Relaxed structures from a DFT study of Fe on Ga's site at the As core of the 90° Shockley partial in GaAs (F-43m)

They can include metastable forms and reference structures, such as a clean host or a free molecule. Learned potentials proposed many of the starting structures, and made any amorphous part.

The defect in the dipole's cell (As288FeGa287, charge -1, net moment 4 μB), relaxed in r2SCAN:
576
Lattice="19.6274 -19.6999 0.0151 21.968 19.6999 -0.0305 0 0 16.0337" pbc="T T T"
Ga 22.721 -15.997 0.009
As 15.683 -13.526 0.008
As 22.623 -13.54 0.007
Ga 18.002 -12.708 0.009
As 10.983 -10.241 0.017
As 17.971 -10.247 0.007
Ga 20.29 -9.433 0.005
As 20.324 -6.975 0.006
As 27.201 -6.992 0.001
Ga 22.641 -6.152 0.003
Ga 29.505 -6.196 0.02
Ga 8.594 -6.113 0.016
Ga 15.704 -6.135 0
As 36.215 -3.788 -0.007
As 8.501 -3.657 0.016
As 22.762 -3.693 0.001
As 29.561 -3.747 0.02
Ga 3.806 -2.865 0.013
Ga 18.191 -2.866 0.001
Ga 25.082 -2.864 -0.003
As 18.535 -0.422 0.001
Ga 1.101 0.415 0.021
As 35.444 2.841 0.006
As 21.148 2.87 -0.003
As 14.362 3 -0.009
Ga 23.483 3.702 -0.003
Ga 37.751 3.714 -0.017
Ga 16.645 3.751 0.001
As 30.608 6.116 0.021
As 16.713 6.186 0.006
As 23.589 6.159 -0.002
Ga 19.007 6.991 -0.001
Ga 25.921 6.97 0.004
Ga 32.943 6.969 -0.003
As 12.133 9.412 -0.011
As 19.024 9.438 0.003
As 25.95 9.433 -0.002
Ga 14.427 10.212 0.028
Ga 21.321 10.264 -0.006
Ga 28.275 10.261 0.009
As 21.278 12.72 -0.009
As 28.246 12.726 -0.007
Ga 16.68 13.471 -0.008
Ga 23.581 13.543 -0.013
As 23.47 15.998 -0.022
Ga 18.837 16.802 -0.019
As 3.443 -0.415 0.077
Ga 7.907 0.399 0.057
Ga 30.621 3.628 0.099
As 14.397 12.651 0.073
Ga 31.863 -2.966 0.215
Ga 13.888 0.618 0.269
As 32.349 -0.575 0.752
Ga 11.644 0.609 1.302
As 34.685 -0.605 1.726
Ga 12.178 -6.046 1.942
As 12.24 -3.564 1.851
Ga 24.335 0.419 1.935
As 10.972 2.931 1.895
Ga 8.704 7.011 1.945
As 16.978 -16.814 2.009
Ga 19.282 -15.986 2.014
As 19.169 -13.533 2.011
As 26.046 -13.506 1.988
Ga 14.481 -12.725 2.013
Ga 21.475 -12.717 2.009
As 21.438 -10.262 2.007
As 28.306 -10.258 1.99
As 14.474 -10.246 2.007
Ga 30.615 -9.502 2.004
Ga 9.819 -9.384 2.028
Ga 16.806 -9.424 2.013
Ga 23.739 -9.436 2.007
As 30.602 -7.077 2.012
As 16.843 -6.958 2.018
As 23.765 -6.987 2.006
As 9.829 -6.892 2.015
Ga 26.069 -6.181 2.002
Ga 19.179 -6.148 2.012
As 5.022 -3.669 2.026
As 19.306 -3.689 2.017
As 26.156 -3.732 1.999
Ga 35.079 -3.018 2.008
Ga 21.644 -2.857 2.003
Ga 28.448 -2.923 2.014
Ga 14.685 -2.806 1.979
As 28.89 -0.52 1.956
As 21.975 -0.41 1.986
Ga 17.503 0.412 2.032
Ga 39.261 0.431 1.972
As 4.238 2.872 1.998
As 17.721 2.869 2.005
As 24.651 2.868 1.987
Ga 34.14 3.616 2.004
Ga 20.025 3.697 2.004
Ga 27.034 3.655 1.998
Ga 6.492 3.753 1.96
Ga 13.214 3.82 1.969
As 27.099 6.131 2
As 34.122 6.108 1.99
As 13.272 6.239 2.002
As 20.132 6.153 2.003
Ga 29.448 6.942 2.037
Ga 15.576 6.986 2.01
Ga 22.441 6.984 2.002
As 15.58 9.422 2.026
As 22.474 9.444 2.001
As 29.466 9.433 2.012
Ga 17.869 10.243 2.008
Ga 24.79 10.269 2
As 17.827 12.69 2.007
As 24.76 12.731 1.995
Ga 20.111 13.526 1.996
Ga 27.078 13.57 2
As 19.998 15.979 1.983
Ga 22.278 16.817 1.98
As 21.95 19.273 1.984
Ga 32.88 -6.275 2.116
Ga 7.343 -2.79 2.063
As 15.212 -0.397 2.06
Ga 4.645 0.423 2.064
As 31.779 2.765 2.096
As 32.826 -3.846 2.247
As 7.029 -0.337 2.202
Fe 31.064 0.454 2.562
As 11.756 -0.359 3.632
Ga 11.191 -2.747 3.913
As 38.058 -0.424 3.913
Ga 27.693 0.367 3.882
Ga 35.66 0.415 3.854
Ga 9.859 3.801 3.924
As 9.847 6.233 3.942
As 20.438 -16.824 4.016
Ga 22.73 -15.996 4.02
As 15.677 -13.54 4.012
As 22.619 -13.545 4.014
Ga 17.998 -12.718 4.014
Ga 24.91 -12.723 4.007
As 10.984 -10.254 4.025
As 17.972 -10.258 4.012
As 24.865 -10.277 4.008
Ga 27.16 -9.477 3.999
Ga 13.306 -9.381 4.004
Ga 20.29 -9.441 4.011
As 20.327 -6.983 4.011
As 27.158 -7.046 4.008
As 13.324 -6.893 3.983
Ga 29.465 -6.322 4.016
Ga 22.64 -6.154 4.008
Ga 15.681 -6.105 4.021
Ga 8.673 -5.998 4.026
As 29.445 -3.912 4.006
As 36.224 -3.762 4.026
As 22.76 -3.699 4.004
As 15.778 -3.64 4.03
As 8.698 -3.49 4.03
Ga 3.78 -2.877 4.018
Ga 25.075 -2.875 3.997
Ga 18.161 -2.847 4.018
As 3.439 -0.422 4.016
As 25.367 -0.427 3.968
Ga 1.121 0.42 3.993
Ga 14.055 0.397 4.047
Ga 20.876 0.419 4.023
As 28.181 2.806 4.014
As 14.288 2.871 3.957
As 21.162 2.871 4.003
As 35.41 2.865 3.983
As 7.575 2.998 3.989
Ga 16.583 3.684 4.002
Ga 23.498 3.697 3.994
Ga 37.745 3.698 3.976
As 16.683 6.139 4.012
As 23.603 6.161 3.999
Ga 12.138 7.018 4.003
Ga 18.983 6.961 4.006
Ga 25.936 6.981 3.999
Ga 32.944 6.951 4.002
As 12.128 9.444 4.01
As 19.011 9.414 4.007
As 25.973 9.454 4
Ga 14.436 10.202 4.037
Ga 21.309 10.25 4.004
Ga 28.304 10.301 4.007
As 21.269 12.706 3.999
As 28.306 12.787 3.998
Ga 16.681 13.489 4.017
Ga 23.57 13.531 3.995
As 23.452 15.986 3.986
Ga 18.838 16.825 3.978
As 18.525 -0.405 4.076
Ga 30.616 3.586 4.086
As 30.607 6.089 4.064
As 14.415 12.63 4.075
Ga 31.643 -3.001 4.261
Ga 8.07 0.608 4.288
As 31.116 -0.609 4.773
Ga 10.309 0.6 5.326
As 28.831 -0.63 5.8
As 34.765 -0.477 5.92
Ga 39.24 0.419 5.922
As 10.942 2.923 5.905
As 16.957 -16.823 6.013
Ga 19.269 -15.998 6.019
As 19.161 -13.542 6.021
As 26.045 -13.505 6.025
Ga 14.506 -12.703 6.016
Ga 21.468 -12.725 6.02
As 21.43 -10.269 6.018
As 28.309 -10.261 6.003
As 14.484 -10.233 6.004
Ga 30.61 -9.482 6.031
Ga 9.818 -9.39 6.028
Ga 16.815 -9.423 6.014
Ga 23.732 -9.446 6.011
As 30.602 -7.054 6.04
As 16.854 -6.963 6.01
As 23.752 -6.997 6.015
As 9.827 -6.898 6.028
Ga 19.187 -6.151 6.013
Ga 26.056 -6.205 6.013
Ga 12.174 -6.048 6.007
As 26.118 -3.762 6.015
As 4.997 -3.699 6.013
As 19.316 -3.696 6.01
As 12.228 -3.561 6.005
Ga 28.414 -3.026 5.996
Ga 21.653 -2.864 6.01
Ga 35.068 -2.938 6.015
Ga 7.303 -2.81 6.013
As 21.994 -0.419 6.016
Ga 24.318 0.43 5.99
As 4.234 2.876 6.012
As 17.7 2.865 6.012
As 24.636 2.877 6.004
Ga 13.233 3.713 5.971
Ga 20.019 3.686 6.004
Ga 27.002 3.682 5.987
Ga 34.23 3.682 6.031
Ga 6.499 3.755 6.018
As 20.127 6.146 6.009
As 27.087 6.149 6.009
As 13.258 6.162 5.991
As 34.154 6.15 6.006
Ga 8.71 7.001 5.963
Ga 15.556 6.961 6.017
Ga 22.44 6.973 6.003
Ga 29.43 6.966 6.038
As 15.573 9.403 6.037
As 22.471 9.432 6.005
As 29.46 9.447 6.018
Ga 17.867 10.223 6.011
Ga 24.786 10.254 6.003
As 17.834 12.669 6.008
As 24.75 12.714 5.998
Ga 20.112 13.53 6
Ga 27.066 13.547 5.995
As 19.998 15.988 5.985
Ga 22.281 16.826 5.988
As 21.968 19.285 5.963
Ga 32.897 -6.285 6.093
Ga 14.64 -2.778 6.056
As 6.748 -0.4 6.093
Ga 4.467 0.413 6.054
Ga 17.327 0.42 6.072
As 31.912 2.809 6.145
As 32.858 -3.855 6.169
As 14.932 -0.329 6.197
Ga 32.521 0.407 6.462
As 10.197 -0.386 7.636
Ga 10.813 -2.773 7.913
As 25.495 -0.423 7.948
Ga 27.888 0.402 7.9
Ga 35.92 0.388 7.874
Ga 9.874 3.77 7.925
As 20.43 -16.826 8.025
Ga 22.722 -15.998 8.026
As 15.679 -13.531 8.024
As 22.624 -13.54 8.024
Ga 18 -12.71 8.027
Ga 24.906 -12.68 8.017
As 10.98 -10.251 8.036
As 17.969 -10.25 8.024
As 24.879 -10.237 8.017
Ga 13.313 -9.415 8.013
Ga 20.288 -9.434 8.023
Ga 27.183 -9.437 8.006
As 20.323 -6.976 8.024
As 27.201 -6.991 8.018
As 13.354 -6.941 7.989
Ga 22.64 -6.153 8.021
Ga 29.506 -6.201 8.039
Ga 8.594 -6.114 8.033
Ga 15.703 -6.138 8.017
As 36.221 -3.793 8.002
As 8.501 -3.657 8.033
As 15.83 -3.682 8.012
As 22.759 -3.693 8.021
As 29.56 -3.747 8.034
Ga 3.806 -2.866 8.029
Ga 18.191 -2.867 8.018
Ga 25.079 -2.864 8.013
As 18.537 -0.423 8.017
As 38.22 -0.436 7.963
Ga 1.101 0.415 8.035
Ga 20.86 0.42 7.999
As 28.189 2.845 7.984
As 35.444 2.826 8.016
As 7.63 2.879 7.998
As 21.15 2.869 8.012
As 14.362 3 8.008
Ga 23.485 3.702 8.006
Ga 37.753 3.709 8.002
Ga 16.645 3.751 8.017
As 30.603 6.101 8.042
As 9.842 6.204 7.962
As 16.713 6.186 8.022
As 23.588 6.158 8.012
Ga 12.14 6.979 7.993
Ga 19.007 6.991 8.014
Ga 25.921 6.968 8.014
Ga 32.939 6.956 8.011
As 12.134 9.409 8.005
As 19.023 9.438 8.019
As 25.95 9.432 8.013
Ga 14.429 10.206 8.043
Ga 21.321 10.263 8.01
Ga 28.275 10.259 8.023
As 21.278 12.719 8.006
As 28.246 12.724 8.009
Ga 16.684 13.466 8.007
Ga 23.581 13.542 8.003
As 23.469 15.998 7.993
Ga 18.842 16.799 7.995
As 3.444 -0.415 8.093
Ga 7.907 0.398 8.074
Ga 30.592 3.611 8.089
As 14.401 12.644 8.085
Ga 31.872 -3.017 8.233
Ga 13.889 0.618 8.285
As 32.431 -0.63 8.752
Ga 11.644 0.609 9.318
As 34.725 -0.617 9.761
As 12.24 -3.565 9.868
As 10.972 2.931 9.911
As 16.982 -16.816 10.026
Ga 19.286 -15.986 10.031
As 19.17 -13.533 10.028
As 26.047 -13.507 10.005
Ga 14.47 -12.745 10.031
Ga 21.476 -12.715 10.026
As 14.466 -10.261 10.024
As 21.44 -10.26 10.024
As 28.306 -10.26 10.006
Ga 30.616 -9.509 10.02
Ga 9.817 -9.388 10.044
Ga 16.8 -9.433 10.03
Ga 23.742 -9.433 10.024
As 30.605 -7.084 10.028
As 16.839 -6.964 10.035
As 23.769 -6.982 10.023
As 9.828 -6.895 10.031
Ga 19.176 -6.152 10.029
Ga 26.074 -6.174 10.019
Ga 12.177 -6.048 9.959
As 5.021 -3.669 10.041
As 19.303 -3.692 10.035
As 26.165 -3.718 10.017
Ga 35.103 -3.037 10.026
Ga 21.641 -2.858 10.021
Ga 28.471 -2.934 10.034
Ga 14.684 -2.806 9.995
As 28.785 -0.477 9.972
As 21.968 -0.41 10.006
Ga 17.503 0.412 10.048
Ga 24.324 0.423 9.954
Ga 39.268 0.43 9.986
As 4.238 2.871 10.015
As 17.722 2.869 10.021
As 24.642 2.87 10.005
Ga 34.153 3.569 10.022
Ga 20.027 3.697 10.02
Ga 27.019 3.664 10.014
Ga 6.492 3.752 9.977
Ga 13.215 3.819 9.986
As 27.093 6.135 10.017
As 34.101 6.073 10.008
As 13.272 6.238 10.018
As 20.132 6.153 10.019
Ga 8.705 7.01 9.962
Ga 15.577 6.985 10.027
Ga 22.442 6.983 10.018
As 15.581 9.42 10.043
As 22.473 9.443 10.017
As 29.464 9.431 10.028
Ga 17.871 10.241 10.025
Ga 24.789 10.267 10.016
As 17.829 12.688 10.023
As 24.76 12.729 10.011
Ga 20.113 13.524 10.012
Ga 27.077 13.57 10.015
As 20 15.977 9.999
Ga 22.28 16.815 9.996
As 21.955 19.272 10
Ga 32.89 -6.302 10.134
Ga 7.342 -2.79 10.079
As 15.212 -0.397 10.076
Ga 4.645 0.422 10.081
Ga 29.441 6.941 10.053
As 7.029 -0.338 10.219
As 31.707 2.769 10.15
As 32.851 -3.874 10.259
Ga 31.031 0.391 10.476
As 11.756 -0.359 11.649
Ga 11.19 -2.747 11.929
As 38.075 -0.429 11.93
Ga 27.652 0.397 11.933
Ga 35.69 0.413 11.897
Ga 9.859 3.8 11.941
As 20.44 -16.824 12.033
Ga 22.731 -15.996 12.037
As 15.676 -13.542 12.03
As 22.619 -13.545 12.03
Ga 17.999 -12.718 12.03
Ga 24.911 -12.723 12.024
As 10.982 -10.26 12.041
As 17.971 -10.259 12.029
As 24.866 -10.276 12.025
Ga 27.161 -9.478 12.015
Ga 13.304 -9.385 12.02
Ga 20.291 -9.441 12.028
As 20.327 -6.983 12.027
As 27.158 -7.046 12.024
As 13.323 -6.896 11.999
Ga 29.468 -6.333 12.031
Ga 22.641 -6.153 12.025
Ga 15.679 -6.107 12.037
Ga 8.672 -5.998 12.042
As 29.457 -3.92 12.023
As 22.76 -3.698 12.021
As 15.776 -3.641 12.047
As 8.697 -3.49 12.046
Ga 3.781 -2.878 12.035
Ga 25.076 -2.876 12.019
Ga 18.159 -2.848 12.036
As 3.44 -0.423 12.033
As 25.347 -0.423 11.994
Ga 1.122 0.42 12.011
Ga 20.872 0.42 12.043
As 28.155 2.824 12.044
As 14.288 2.87 11.974
As 21.161 2.871 12.022
As 35.416 2.858 12.009
As 7.575 2.997 12.006
Ga 16.584 3.684 12.019
Ga 23.496 3.699 12.016
Ga 37.752 3.698 11.992
As 16.683 6.139 12.03
As 9.848 6.232 11.959
As 23.601 6.162 12.018
Ga 32.941 6.945 12.023
Ga 12.138 7.016 12.02
Ga 18.984 6.961 12.023
Ga 25.934 6.981 12.021
As 12.13 9.442 12.028
As 19.011 9.413 12.024
As 25.972 9.454 12.018
Ga 21.309 10.249 12.022
Ga 28.302 10.303 12.023
As 21.269 12.705 12.017
As 28.305 12.788 12.013
Ga 16.685 13.483 12.037
Ga 23.571 13.53 12.012
As 23.452 15.985 12.003
Ga 18.846 16.819 11.997
As 36.232 -3.768 12.051
As 18.523 -0.405 12.094
Ga 14.055 0.397 12.063
As 30.598 6.097 12.086
Ga 14.439 10.196 12.056
As 14.42 12.623 12.099
Ga 30.579 3.607 12.153
Ga 31.667 -3.042 12.263
Ga 8.069 0.608 12.305
As 31.152 -0.639 12.789
Ga 10.309 0.599 13.343
As 28.854 -0.623 13.795
As 34.772 -0.476 13.94
Ga 39.244 0.42 13.947
As 10.942 2.922 13.922
As 16.959 -16.823 14.031
Ga 19.27 -15.997 14.035
As 19.162 -13.541 14.037
As 26.045 -13.505 14.042
Ga 14.507 -12.701 14.034
Ga 21.47 -12.724 14.036
As 21.432 -10.268 14.035
As 28.309 -10.261 14.019
As 14.485 -10.232 14.021
Ga 30.611 -9.483 14.048
Ga 9.818 -9.388 14.044
Ga 16.816 -9.422 14.031
Ga 23.733 -9.444 14.027
As 16.854 -6.962 14.026
As 23.755 -6.995 14.031
As 9.827 -6.896 14.043
Ga 19.187 -6.151 14.03
Ga 26.06 -6.202 14.03
Ga 12.174 -6.048 14.023
As 26.127 -3.757 14.031
As 4.997 -3.699 14.031
As 19.315 -3.696 14.026
As 12.227 -3.561 14.021
Ga 28.429 -3.029 14.013
Ga 21.652 -2.864 14.028
Ga 35.069 -2.937 14.036
Ga 7.304 -2.81 14.03
As 21.989 -0.418 14.036
Ga 24.312 0.433 14.023
As 4.234 2.876 14.029
As 17.699 2.865 14.029
As 24.632 2.879 14.029
Ga 13.234 3.713 13.987
Ga 20.018 3.686 14.023
Ga 26.997 3.683 14.036
Ga 6.499 3.755 14.035
As 20.126 6.146 14.027
As 13.258 6.162 14.009
As 27.086 6.151 14.033
As 34.155 6.153 14.025
Ga 8.71 7.001 13.98
Ga 15.556 6.96 14.036
Ga 22.439 6.973 14.023
As 22.471 9.433 14.024
As 29.458 9.455 14.035
Ga 17.867 10.222 14.03
Ga 24.786 10.254 14.022
As 17.835 12.668 14.03
As 24.75 12.714 14.015
Ga 20.113 13.53 14.019
Ga 27.065 13.547 14.012
As 19.999 15.988 14.008
Ga 22.282 16.825 14.007
As 21.971 19.285 13.982
As 30.603 -7.056 14.058
Ga 32.896 -6.282 14.111
Ga 14.639 -2.778 14.073
As 6.748 -0.4 14.111
Ga 4.467 0.413 14.071
Ga 17.325 0.42 14.09
Ga 34.231 3.686 14.053
Ga 29.426 6.977 14.062
As 15.573 9.402 14.058
As 32.858 -3.852 14.198
As 14.931 -0.329 14.214
As 31.912 2.815 14.164
Ga 32.54 0.419 14.502
As 10.198 -0.386 15.653
Ga 10.813 -2.772 15.929
Ga 35.913 0.399 15.902
Ga 9.874 3.771 15.942
As 20.429 -16.825 16.043
Ga 24.906 -12.68 16.033
As 24.878 -10.238 16.034
Ga 13.316 -9.408 16.029
Ga 27.183 -9.437 16.023
As 13.355 -6.936 16.005
As 15.831 -3.68 16.029
As 25.513 -0.426 15.96
As 38.214 -0.433 15.982
Ga 20.858 0.42 16.02
Ga 27.925 0.385 15.974
As 28.215 2.837 16.01
As 7.63 2.879 16.016
As 9.842 6.204 15.979
Ga 12.14 6.981 16.011
